Relaxed structures from a DFT study of N on O's site in amorphous In-Zn oxide (In:Zn = 2:1)

They can include metastable forms and reference structures, such as a clean host or a free molecule. Learned potentials proposed many of the starting structures, and made any amorphous part.

A periodic cell (In48NO95Zn24, charge +1), relaxed in r2SCAN:
168
Lattice="13.0111 0 0 0 13.0111 0 0 0 13.0111" pbc="T T T"
O 4.994 6.262 0.098
In 12.12 8.126 0.162
In 1.888 9.637 0.215
O 7.958 2.662 0.288
O 8.08 6.719 0.308
O 5.523 9.07 0.293
O 4.133 3.56 0.43
Zn 1.658 6.366 0.357
In 11.928 4.147 0.666
O 11.13 2.03 0.806
In 2.047 12.827 0.846
Zn 5.917 2.784 0.983
In 2.093 3.116 0.99
O 12.749 6.091 1.032
O 6.753 11.366 1.058
O 2.727 7.959 1.15
Zn 6.736 0.217 1.347
O 9.852 4.617 1.281
O 10.694 11.202 1.281
In 6.397 7.444 1.381
Zn 5.002 10.573 1.422
O 3.114 11.128 1.364
O 0.075 12.635 1.35
O 0.324 9.425 1.573
In 9.262 9.629 1.559
O 6.487 4.687 1.654
O 10.72 8.141 1.67
In 9.325 2.544 1.891
O 2.273 5.105 1.85
In 4.341 5.281 1.992
In 9.497 6.537 1.965
O 2.43 1.409 2.135
O 0.226 3.331 2.295
O 8.367 0.679 2.449
In 12.379 1.375 2.52
O 5.877 1.529 2.626
Zn 9.648 12.325 2.561
O 8.016 8.063 2.652
Zn 1.535 8.268 2.738
In 12.393 10.961 2.706
Zn 0.494 5.3 2.827
O 5.058 7.056 2.916
O 5.093 10.295 3.336
In 3.999 1.84 3.415
O 8.995 10.656 3.388
Zn 2.966 11.187 3.355
O 11.317 12.641 3.491
O 10.688 2.291 3.613
O 8.247 3.428 3.625
Zn 6.649 4.607 3.598
O 4.652 3.95 3.774
O 0.781 6.937 3.917
In 7.064 10.426 3.88
O 1.033 11.718 3.904
O 9.874 6.202 4.004
O 2.533 9.365 3.984
In 7.391 1.522 4.247
O 12.103 9.334 4.248
O 3.69 12.878 4.242
In 4.513 8.522 4.352
In 10.148 4.113 4.536
O 12.178 4.859 4.506
In 11.717 7.146 4.674
Zn 8.211 7.4 4.655
O 12.945 1.421 4.772
O 2.508 2.412 4.813
O 6.977 5.848 5.094
O 6.682 12.199 5.074
In 1.749 0.435 5.228
In 10.913 0.71 5.19
In 0.587 3.414 5.191
O 6.865 8.767 5.189
In 0.988 10.192 5.362
Zn 10.686 9.84 5.514
O 8.905 1.024 5.682
O 6.374 2.52 5.799
In 3.906 3.81 5.814
In 1.833 6.758 5.799
O 3.898 7.175 5.795
In 4.631 11.915 5.834
O 9.885 8.048 5.929
O 1.983 4.748 6.095
O 4.57 9.9 6.19
O 10.087 11.524 6.182
O 2.345 11.684 6.27
O 9.393 3.797 6.45
In 7.332 4.347 6.521
Zn 5.66 6.66 6.627
O 12.677 6.898 6.612
O 1.625 8.681 6.619
In 8.177 12.173 6.552
O 12.348 10.175 6.798
Zn 6.335 9.377 6.959
O 12.577 3.385 7.083
O 5.084 4.891 7.195
O 11.126 0.749 7.35
O 4.051 2.319 7.262
O 1.569 1.123 7.367
In 9.172 2.082 7.69
In 9.378 7.15 7.741
Zn 12.974 8.551 7.674
In 3.42 8.766 7.66
In 5.903 1.744 7.815
In 12.494 5.249 7.828
O 7.576 6.138 7.837
O 4.842 12.629 7.781
O 7.339 10.701 7.902
In 11.445 11.676 7.881
O 7.708 0.484 8.104
O 5.381 8.095 8.069
In 12.778 1.641 8.204
In 2.38 12.277 8.246
O 7.374 3.257 8.416
O 10.607 5.704 8.528
O 2.578 6.872 8.49
Zn 3.803 5.335 8.646
Zn 2.858 2.175 8.686
O 0.245 12.161 8.944
O 2.618 10.306 8.998
In 6.279 12.132 9.261
O 9.489 8.384 9.432
Zn 8.391 9.979 9.408
O 10.313 11.023 9.477
O 10.015 2.151 9.615
In 7.091 4.994 9.593
O 12.985 8.728 9.553
O 3.067 3.79 9.774
O 0.081 5.607 9.834
O 2.781 0.547 9.851
O 5.813 1.161 9.974
O 5.207 5.866 10.018
Zn 5.389 7.828 10.005
O 0.157 2.31 10.096
In 1.63 7.279 10.303
Zn 9.484 12.5 10.318
Zn 11.111 9.096 10.375
In 0.498 10.641 10.356
In 10.853 5.617 10.567
O 6.943 8.78 10.627
O 7.799 11.548 10.605
N 9.392 1.347 10.74
Zn 3.589 10.344 10.679
In 1.211 4.077 10.756
O 8.641 5.639 10.895
O 3.622 8.401 10.882
Zn 1.136 0.777 11.008
O 5.063 11.508 11.021
In 7.336 1.879 11.334
In 4.326 0.537 11.384
O 6.491 3.88 11.383
In 8.619 7.739 11.479
O 12.376 0.127 11.569
In 11.347 1.939 11.598
O 10.808 7.432 11.623
O 11.111 4.003 11.736
In 4.424 4.765 11.672
O 2.414 5.662 11.662
O 12.061 10.109 11.843
O 1.997 11.096 11.767
O 0.945 7.996 12.143
In 6.806 10.408 12.122
O 2.56 1.12 12.377
O 0.637 3.345 12.585
O 8.659 9.504 12.63
O 5.884 1.064 12.749
Zn 4.073 7.866 12.672
Zn 11.82 11.825 12.843
In 7.926 4.702 12.861

A periodic cell (In48NO95Zn24, charge +1), relaxed in HSE06:
168
Lattice="13.0111 0 0 0 13.0111 0 0 0 13.0111" pbc="T T T"
O 4.998 6.273 0.116
In 12.119 8.114 0.149
In 1.864 9.647 0.224
O 7.97 2.675 0.279
O 8.068 6.702 0.313
O 5.536 9.07 0.311
O 4.116 3.59 0.417
Zn 1.663 6.37 0.358
In 11.946 4.136 0.645
O 11.123 2.038 0.804
In 2.054 12.867 0.894
Zn 5.888 2.786 0.976
In 2.099 3.162 1.015
O 12.754 6.077 1.018
O 6.689 11.423 0.969
O 2.705 7.981 1.146
Zn 6.745 0.251 1.331
O 9.872 4.62 1.266
O 10.707 11.193 1.308
In 6.407 7.458 1.389
Zn 4.992 10.594 1.409
O 3.087 11.146 1.364
O 0.087 12.667 1.389
O 10.718 8.12 1.638
O 0.303 9.448 1.57
In 9.28 9.609 1.556
O 6.468 4.667 1.66
In 9.328 2.565 1.878
O 2.286 5.126 1.875
In 4.35 5.291 1.999
In 9.508 6.521 1.96
O 2.499 1.459 2.115
O 0.222 3.326 2.274
O 8.378 0.705 2.44
In 12.356 1.393 2.524
O 5.885 1.539 2.647
Zn 9.638 12.324 2.568
O 8.042 8.015 2.65
Zn 1.502 8.289 2.737
In 12.391 10.979 2.729
Zn 0.477 5.305 2.821
O 5.064 7.063 2.911
O 5.104 10.277 3.315
O 8.923 10.661 3.321
In 4.017 1.835 3.447
Zn 2.959 11.194 3.359
O 11.305 12.652 3.505
O 10.685 2.303 3.613
O 8.267 3.444 3.612
Zn 6.643 4.591 3.606
O 4.645 3.944 3.788
O 0.755 6.948 3.915
In 7.043 10.417 3.925
O 1.023 11.724 3.928
O 9.91 6.197 3.997
O 2.521 9.375 3.977
In 7.426 1.55 4.236
In 4.489 8.532 4.327
O 12.102 9.339 4.265
O 3.687 12.875 4.26
In 10.157 4.118 4.539
O 12.191 4.84 4.509
Zn 8.218 7.386 4.649
In 11.72 7.141 4.697
O 12.948 1.437 4.773
O 2.508 2.397 4.827
O 6.989 5.833 5.104
O 6.681 12.163 5.102
In 1.743 0.441 5.244
In 10.923 0.731 5.189
In 0.593 3.417 5.21
O 6.882 8.758 5.2
In 0.992 10.201 5.369
Zn 10.713 9.815 5.575
O 8.918 1.003 5.669
O 6.418 2.512 5.802
In 3.898 3.816 5.815
In 1.827 6.765 5.766
O 3.882 7.193 5.764
In 4.626 11.921 5.853
O 1.998 4.766 6.041
O 9.906 8.015 5.961
O 4.57 9.905 6.164
O 10.073 11.495 6.216
O 2.341 11.7 6.281
O 9.385 3.776 6.438
In 7.329 4.347 6.536
Zn 5.643 6.659 6.585
O 12.694 6.895 6.617
O 1.634 8.677 6.595
In 8.177 12.17 6.559
O 12.372 10.196 6.814
Zn 6.327 9.389 6.958
O 12.62 3.429 7.107
O 5.072 4.903 7.174
O 11.155 0.75 7.337
O 4.067 2.336 7.256
O 1.533 1.103 7.376
In 3.427 8.756 7.632
In 9.15 2.081 7.68
Zn 13.008 8.563 7.677
O 4.925 12.669 7.748
In 5.907 1.729 7.8
In 9.379 7.132 7.764
In 12.511 5.28 7.861
O 7.601 6.11 7.856
O 7.338 10.702 7.908
In 11.442 11.685 7.887
O 5.377 8.083 8.043
O 7.738 0.485 8.101
In 12.766 1.686 8.201
In 2.3 12.25 8.261
O 7.355 3.256 8.413
O 2.583 6.89 8.504
Zn 3.799 5.33 8.648
O 10.627 5.715 8.551
Zn 2.866 2.155 8.672
O 2.671 10.295 8.943
O 0.23 12.112 8.98
In 6.291 12.134 9.258
O 9.478 8.377 9.435
Zn 8.398 9.981 9.407
O 10.314 11.037 9.471
O 9.982 2.147 9.597
In 7.093 4.984 9.6
O 12.987 8.722 9.559
O 3.027 3.789 9.743
O 2.787 0.526 9.824
O 0.095 5.606 9.85
O 5.83 1.152 9.972
O 5.214 5.849 10.02
Zn 5.385 7.82 9.984
O 0.15 2.295 10.1
In 1.654 7.276 10.319
Zn 9.458 12.507 10.309
Zn 11.104 9.06 10.371
In 0.449 10.614 10.391
In 10.836 5.601 10.582
O 6.943 8.76 10.64
O 7.793 11.535 10.603
N 9.382 1.37 10.714
Zn 3.577 10.331 10.652
In 1.211 4.07 10.754
O 8.635 5.631 10.903
O 3.634 8.39 10.892
Zn 1.134 0.767 11.008
O 5.06 11.501 10.986
In 7.331 1.894 11.333
In 4.338 0.512 11.362
O 6.49 3.887 11.388
In 8.608 7.729 11.492
O 12.364 0.128 11.597
In 11.318 1.918 11.603
O 10.795 7.411 11.624
O 11.16 3.984 11.715
In 4.429 4.798 11.688
O 2.421 5.662 11.662
O 1.981 11.031 11.732
O 12.025 10.091 11.857
O 0.937 8.001 12.141
In 6.8 10.397 12.111
O 2.577 1.036 12.356
O 0.68 3.352 12.587
O 5.874 1.105 12.73
Zn 4.079 7.884 12.694
O 8.633 9.482 12.654
In 7.896 4.703 12.871
Zn 11.822 11.818 12.866

A periodic cell (In48NO95Zn24, net moment 1 μB), relaxed in r2SCAN:
168
Lattice="13.0111 0 0 0 13.0111 0 0 0 13.0111" pbc="T T T"
O 4.942 6.232 0.124
In 12.13 8.141 0.142
O 8.194 6.508 0.236
In 1.931 9.651 0.246
Zn 1.654 6.375 0.347
O 7.884 2.765 0.433
O 5.61 8.973 0.371
O 4.16 3.567 0.494
In 11.93 4.076 0.653
O 11.052 2 0.807
In 2.067 12.822 0.827
In 2.081 3.091 0.915
O 12.748 6.065 0.949
Zn 5.992 3.004 1.133
O 2.722 7.936 1.137
O 6.733 11.369 1.097
O 10.7 11.18 1.236
O 0.086 12.611 1.316
Zn 6.633 0.23 1.404
O 9.944 4.539 1.425
In 6.457 7.161 1.375
O 3.146 11.129 1.378
Zn 5.029 10.464 1.467
O 0.34 9.422 1.572
In 9.3 9.553 1.569
O 10.768 8.076 1.698
O 2.22 5.074 1.834
O 6.382 4.88 1.871
In 9.28 2.5 1.989
In 9.519 6.471 1.982
O 2.451 1.412 2.1
In 4.251 5.326 2.097
O 0.232 3.271 2.221
O 8.32 0.635 2.495
In 12.347 1.341 2.491
Zn 9.618 12.285 2.486
O 8.041 7.93 2.61
O 5.874 1.607 2.675
Zn 1.576 8.287 2.735
In 12.39 10.96 2.681
Zn 0.45 5.311 2.769
O 4.994 7.137 2.913
In 3.967 1.875 3.428
O 5.082 10.382 3.4
O 9.016 10.596 3.356
Zn 3.002 11.21 3.377
O 11.275 12.618 3.452
O 10.657 2.268 3.643
O 8.199 3.408 3.742
Zn 6.581 4.592 3.739
O 4.567 3.973 3.876
O 0.791 6.954 3.872
In 7.081 10.514 3.872
O 1.038 11.704 3.907
O 9.876 6.181 4.044
O 2.566 9.367 3.999
O 12.102 9.341 4.243
In 7.348 1.473 4.336
O 3.688 12.912 4.264
O 12.206 4.86 4.38
In 4.577 8.556 4.388
In 10.176 4.101 4.562
In 11.718 7.166 4.635
Zn 8.205 7.402 4.639
O 12.931 1.406 4.651
O 2.492 2.387 4.864
In 0.588 3.396 5.089
O 6.867 8.803 5.131
O 6.752 12.261 5.05
In 1.697 0.411 5.246
In 10.858 0.664 5.168
O 6.978 5.858 5.178
In 1.012 10.177 5.353
Zn 10.672 9.86 5.493
In 1.857 6.776 5.726
O 8.861 1.066 5.787
O 3.926 7.199 5.833
In 4.673 11.963 5.841
O 6.287 2.545 5.863
In 3.853 3.783 5.913
O 9.881 8.064 5.915
O 1.944 4.771 6.081
O 4.619 9.949 6.249
O 10.034 11.51 6.163
O 2.434 11.657 6.279
O 9.488 3.778 6.5
In 7.443 4.278 6.514
O 12.707 6.913 6.544
O 1.648 8.668 6.627
Zn 5.686 6.591 6.661
In 8.16 12.25 6.682
O 12.382 10.209 6.788
O 12.563 3.427 6.928
Zn 6.384 9.362 6.943
O 11.185 0.682 7.248
O 1.307 0.938 7.304
O 5.11 4.827 7.272
O 3.885 2.327 7.418
Zn 12.966 8.555 7.646
In 3.46 8.724 7.647
O 5.473 12.826 7.554
In 9.415 7.13 7.721
In 12.607 5.25 7.759
O 7.637 6.071 7.818
In 5.815 1.895 7.897
In 9.416 2.097 7.878
O 7.355 10.675 7.917
In 11.402 11.671 7.888
O 5.434 8.066 8.06
In 12.64 1.812 8.23
In 2.056 12.18 8.239
O 7.483 3.168 8.429
O 8.326 0.319 8.5
O 10.745 5.772 8.465
O 2.646 6.826 8.532
Zn 2.718 2.109 8.845
Zn 3.902 5.315 8.755
O 2.574 10.232 8.996
O 0.135 12.008 9.104
In 6.357 12.144 9.315
O 10.914 2.405 9.372
O 9.483 8.343 9.42
Zn 8.366 9.912 9.417
O 12.952 8.625 9.533
O 10.288 10.974 9.477
In 7.136 4.965 9.562
O 0.945 2.352 9.749
O 2.84 0.321 9.803
O 0.138 5.521 9.82
O 5.822 1.148 9.985
O 3.404 3.783 10.013
Zn 5.415 7.834 10.01
O 5.322 5.89 10.074
Zn 9.337 12.505 10.167
In 1.684 7.296 10.309
Zn 11.056 9.152 10.354
In 0.53 10.461 10.42
In 11.001 5.625 10.492
Zn 3.589 10.367 10.644
O 7.77 11.41 10.643
O 8.772 5.658 10.705
O 6.97 8.72 10.667
In 1.425 4.117 10.76
O 3.664 8.426 10.901
Zn 1.118 0.756 10.966
O 5.076 11.486 11.012
N 9.15 1.064 11.233
In 4.294 0.478 11.373
O 6.673 3.88 11.367
In 7.205 1.829 11.498
In 11.061 1.945 11.518
In 8.654 7.682 11.473
O 12.352 0.318 11.575
O 10.857 7.416 11.597
In 4.546 4.722 11.71
O 2.453 5.738 11.679
O 10.726 4.064 11.849
O 2.006 11.101 11.79
O 12.016 10.127 11.858
O 0.956 8.1 12.096
In 6.823 10.332 12.182
O 2.53 1.132 12.338
O 0.585 3.379 12.487
In 8.539 4.55 12.566
Zn 4.124 7.872 12.686
O 8.678 9.413 12.662
O 5.768 1.042 12.814
Zn 11.814 11.9 12.782

A periodic cell (In48NO95Zn24, net moment 1 μB), relaxed in HSE06:
168
Lattice="13.0111 0 0 0 13.0111 0 0 0 13.0111" pbc="T T T"
O 4.942 6.235 0.135
In 12.126 8.138 0.129
O 8.187 6.508 0.237
In 1.899 9.662 0.252
O 7.886 2.784 0.43
Zn 1.65 6.381 0.356
O 5.631 8.97 0.383
O 4.147 3.594 0.479
In 11.94 4.064 0.622
O 11.043 2.008 0.799
In 2.09 3.13 0.933
O 12.741 6.05 0.948
In 2.076 12.856 0.886
O 6.667 11.426 0.989
Zn 5.975 3.007 1.123
O 2.7 7.965 1.137
O 10.712 11.177 1.254
O 0.097 12.639 1.345
Zn 6.635 0.263 1.383
O 9.95 4.548 1.387
In 6.46 7.157 1.383
O 3.121 11.141 1.379
Zn 5.029 10.482 1.45
O 0.319 9.441 1.575
In 9.304 9.548 1.553
O 10.753 8.074 1.653
O 6.362 4.877 1.885
O 2.231 5.089 1.857
In 9.283 2.517 1.974
In 9.534 6.466 1.972
O 2.495 1.461 2.098
In 4.258 5.329 2.101
O 0.223 3.269 2.188
O 8.324 0.659 2.48
In 12.331 1.362 2.487
Zn 9.609 12.289 2.487
O 8.059 7.888 2.613
O 5.875 1.611 2.696
Zn 1.542 8.299 2.738
In 12.385 10.973 2.698
Zn 0.434 5.297 2.77
O 4.994 7.136 2.911
O 8.934 10.61 3.283
O 5.094 10.36 3.379
Zn 3 11.205 3.383
In 3.979 1.868 3.458
O 11.267 12.627 3.457
O 10.661 2.278 3.631
O 8.221 3.412 3.728
Zn 6.581 4.573 3.747
O 4.566 3.958 3.891
O 0.774 6.949 3.878
In 7.06 10.496 3.931
O 1.024 11.7 3.928
O 9.93 6.168 4.024
O 2.554 9.37 3.996
In 7.376 1.488 4.326
O 12.103 9.327 4.255
O 3.687 12.902 4.278
O 12.227 4.822 4.405
In 4.553 8.557 4.365
O 12.942 1.418 4.644
In 10.188 4.097 4.559
Zn 8.211 7.383 4.633
In 11.732 7.149 4.663
O 2.5 2.366 4.889
In 0.606 3.386 5.134
O 6.872 8.785 5.146
O 6.745 12.236 5.087
In 10.879 0.686 5.155
O 7.002 5.836 5.188
In 1.691 0.407 5.26
In 1.015 10.178 5.363
Zn 10.706 9.814 5.554
O 8.882 1.028 5.749
In 1.856 6.771 5.711
O 3.915 7.21 5.809
O 6.336 2.533 5.874
In 3.856 3.787 5.917
O 9.893 8.018 5.94
In 4.663 11.966 5.86
O 1.974 4.777 6.041
O 4.609 9.951 6.22
O 10.03 11.459 6.192
O 2.42 11.665 6.288
O 9.488 3.743 6.484
In 7.453 4.276 6.534
Zn 5.674 6.592 6.629
O 12.721 6.893 6.562
O 1.655 8.655 6.605
In 8.182 12.236 6.673
O 12.398 10.201 6.802
Zn 6.363 9.372 6.943
O 12.617 3.438 6.976
O 11.21 0.666 7.22
O 1.306 0.931 7.314
O 5.106 4.842 7.253
O 3.909 2.368 7.44
In 3.459 8.723 7.628
O 5.418 12.832 7.574
In 9.413 7.117 7.746
Zn 13.003 8.549 7.659
In 12.592 5.255 7.791
O 7.659 6.047 7.835
In 5.825 1.887 7.892
In 9.415 2.083 7.864
O 7.337 10.689 7.911
In 11.408 11.667 7.882
O 5.422 8.063 8.043
In 12.643 1.8 8.238
In 2.06 12.179 8.251
O 7.482 3.168 8.432
O 8.319 0.328 8.462
O 10.739 5.768 8.489
O 2.653 6.847 8.554
Zn 2.721 2.108 8.848
Zn 3.913 5.323 8.755
O 2.612 10.235 8.954
O 0.139 11.989 9.094
In 6.336 12.142 9.303
O 10.903 2.344 9.352
O 9.474 8.347 9.418
Zn 8.358 9.917 9.405
O 12.972 8.634 9.545
O 10.292 10.984 9.463
In 7.147 4.96 9.574
O 2.841 0.328 9.799
O 0.94 2.361 9.752
O 0.129 5.52 9.831
O 5.829 1.141 9.98
O 3.394 3.808 10.024
Zn 5.412 7.829 9.998
O 5.339 5.883 10.075
Zn 9.305 12.507 10.141
In 1.714 7.312 10.333
Zn 11.049 9.156 10.351
In 0.506 10.468 10.423
In 11.002 5.636 10.509
Zn 3.574 10.357 10.631
O 7.749 11.406 10.619
O 8.775 5.659 10.722
O 6.971 8.71 10.671
In 1.426 4.13 10.754
O 3.674 8.422 10.917
Zn 1.117 0.787 10.99
O 5.064 11.49 10.979
N 9.116 1.074 11.224
In 4.298 0.464 11.364
O 6.678 3.89 11.367
In 7.184 1.849 11.491
In 11.028 1.93 11.502
In 8.646 7.683 11.482
O 12.338 0.331 11.585
O 10.848 7.421 11.592
In 4.537 4.747 11.71
O 2.448 5.75 11.682
O 10.749 4.047 11.823
O 1.996 11.047 11.761
O 12.011 10.13 11.857
O 0.944 8.092 12.108
In 6.819 10.328 12.164
O 2.544 1.069 12.346
O 0.629 3.394 12.489
In 8.533 4.559 12.568
Zn 4.129 7.886 12.717
O 8.665 9.415 12.662
O 5.748 1.094 12.8
Zn 11.821 11.903 12.796

A periodic cell (In48NO95Zn24, charge -1), relaxed in r2SCAN:
168
Lattice="13.0111 0 0 0 13.0111 0 0 0 13.0111" pbc="T T T"
O 4.929 6.186 0.142
In 12.14 8.133 0.12
O 8.223 6.455 0.224
Zn 1.689 6.334 0.342
In 1.999 9.605 0.281
O 7.947 2.773 0.372
O 5.614 8.926 0.377
O 4.126 3.506 0.474
In 2.053 12.738 0.735
In 11.957 4.117 0.796
O 11.024 1.996 0.903
In 2.059 3.018 0.917
O 12.791 6.1 0.966
O 6.744 11.346 0.975
Zn 5.976 2.928 1.084
O 2.723 7.868 1.157
O 10.685 11.198 1.254
O 0.078 12.565 1.29
Zn 6.652 0.177 1.352
In 6.434 7.127 1.376
O 3.19 11.097 1.389
In 9.253 9.607 1.55
Zn 5.092 10.428 1.474
O 0.364 9.431 1.576
O 10.773 8.152 1.671
O 10.116 4.549 1.838
O 6.373 4.8 1.824
O 2.206 5.015 1.834
In 9.536 6.544 1.923
O 2.496 1.31 2.026
In 9.234 2.487 2.005
In 4.242 5.244 2.109
O 0.295 3.158 2.306
O 8.311 0.614 2.426
In 12.328 1.264 2.516
O 5.869 1.524 2.633
O 8.003 7.959 2.557
Zn 9.635 12.3 2.575
In 12.382 10.955 2.701
Zn 0.536 5.492 2.79
Zn 1.625 8.335 2.759
O 5 7.038 2.954
In 3.955 1.733 3.417
O 5.153 10.267 3.39
O 8.986 10.612 3.367
Zn 3.025 11.178 3.369
O 11.288 12.62 3.512
O 10.663 2.27 3.619
O 8.18 3.405 3.746
Zn 6.554 4.552 3.708
O 4.6 3.818 3.811
O 0.787 7.087 3.913
O 1.037 11.661 3.937
O 9.888 6.411 4.014
O 2.607 9.383 4.043
In 7.096 10.442 3.999
In 10.236 4.257 4.176
O 12.257 4.927 4.223
O 3.733 12.794 4.246
In 7.314 1.445 4.282
O 12.108 9.447 4.323
In 4.573 8.483 4.424
In 11.726 7.312 4.595
Zn 8.209 7.399 4.629
O 12.9 1.412 4.669
In 0.688 3.398 4.784
O 2.519 2.175 4.917
O 6.989 5.8 5.141
O 6.757 12.225 5.122
O 6.879 8.724 5.215
In 1.6 0.301 5.259
In 10.877 0.789 5.257
O 2.199 4.748 5.407
In 1.026 10.133 5.416
O 8.862 1.077 5.601
Zn 10.776 9.994 5.705
O 6.343 2.591 5.848
In 1.771 6.651 5.836
In 3.963 3.688 5.877
O 3.903 7.177 5.902
In 4.668 11.898 5.873
O 9.856 8.276 5.992
O 9.813 4.299 6.236
O 10.302 11.771 6.219
O 4.634 9.881 6.26
O 2.461 11.629 6.31
In 7.703 4.269 6.407
O 12.587 6.754 6.465
In 8.318 12.335 6.632
Zn 5.697 6.533 6.664
O 1.578 8.565 6.656
O 12.975 3.579 6.764
Zn 6.39 9.367 7.031
O 12.457 10.224 6.956
O 0.597 0.353 7.219
O 5.074 4.802 7.311
In 11.568 4.958 7.257
O 3.935 2.257 7.423
O 10.937 1.012 7.581
Zn 12.832 8.353 7.606
In 3.441 8.631 7.639
O 7.63 6.129 7.745
O 5.161 12.721 7.681
In 5.946 1.771 7.81
In 9.265 7.392 7.767
O 7.474 10.73 7.842
In 11.78 11.98 7.935
In 12.664 2.093 8.107
O 5.439 8.047 8.096
O 7.831 0.554 8.246
O 7.597 3.3 8.336
In 2.11 12.106 8.274
O 10.824 6.345 8.547
O 2.601 6.749 8.516
In 9.382 2.119 8.633
Zn 3.857 5.278 8.747
Zn 2.951 2.127 9.01
O 11.055 3.473 8.995
O 2.6 10.149 9.009
Zn 8.698 10.266 9.309
O 10.365 11.346 9.321
In 6.373 12.149 9.269
In 7.058 5.02 9.473
O 12.975 8.512 9.494
O 9.466 8.556 9.504
O 0.338 11.987 9.465
O 2.911 0.302 9.735
O 0.977 2.24 9.674
O 5.793 1.179 9.986
Zn 5.369 7.818 10.036
O 3.355 3.757 10.051
O 0.103 5.504 10.098
O 5.256 5.868 10.076
In 1.562 7.105 10.293
In 11.021 5.402 10.396
Zn 11.204 8.796 10.353
Zn 9.497 12.635 10.35
In 0.637 10.231 10.491
O 8.742 5.658 10.598
Zn 3.645 10.311 10.641
O 7.854 11.531 10.635
N 9.23 1.466 10.726
O 6.911 8.64 10.746
Zn 0.999 0.549 10.805
In 1.333 4.012 10.787
O 3.638 8.383 10.921
O 5.119 11.462 10.991
O 6.646 3.873 11.304
In 4.304 0.454 11.366
In 7.249 1.816 11.424
In 8.675 7.687 11.433
O 12.185 0.317 11.588
O 10.853 7.263 11.617
In 4.512 4.692 11.716
O 2.451 5.641 11.716
In 10.972 1.955 11.82
O 11.97 10.04 11.811
O 2.062 11.067 11.837
O 10.623 4.086 12.041
O 0.974 8.164 12.039
In 6.841 10.296 12.104
O 2.454 1.047 12.227
In 8.437 4.556 12.427
O 0.489 3.294 12.545
O 8.703 9.413 12.63
Zn 4.141 7.833 12.676
Zn 11.786 11.807 12.75
O 5.815 1.071 12.784
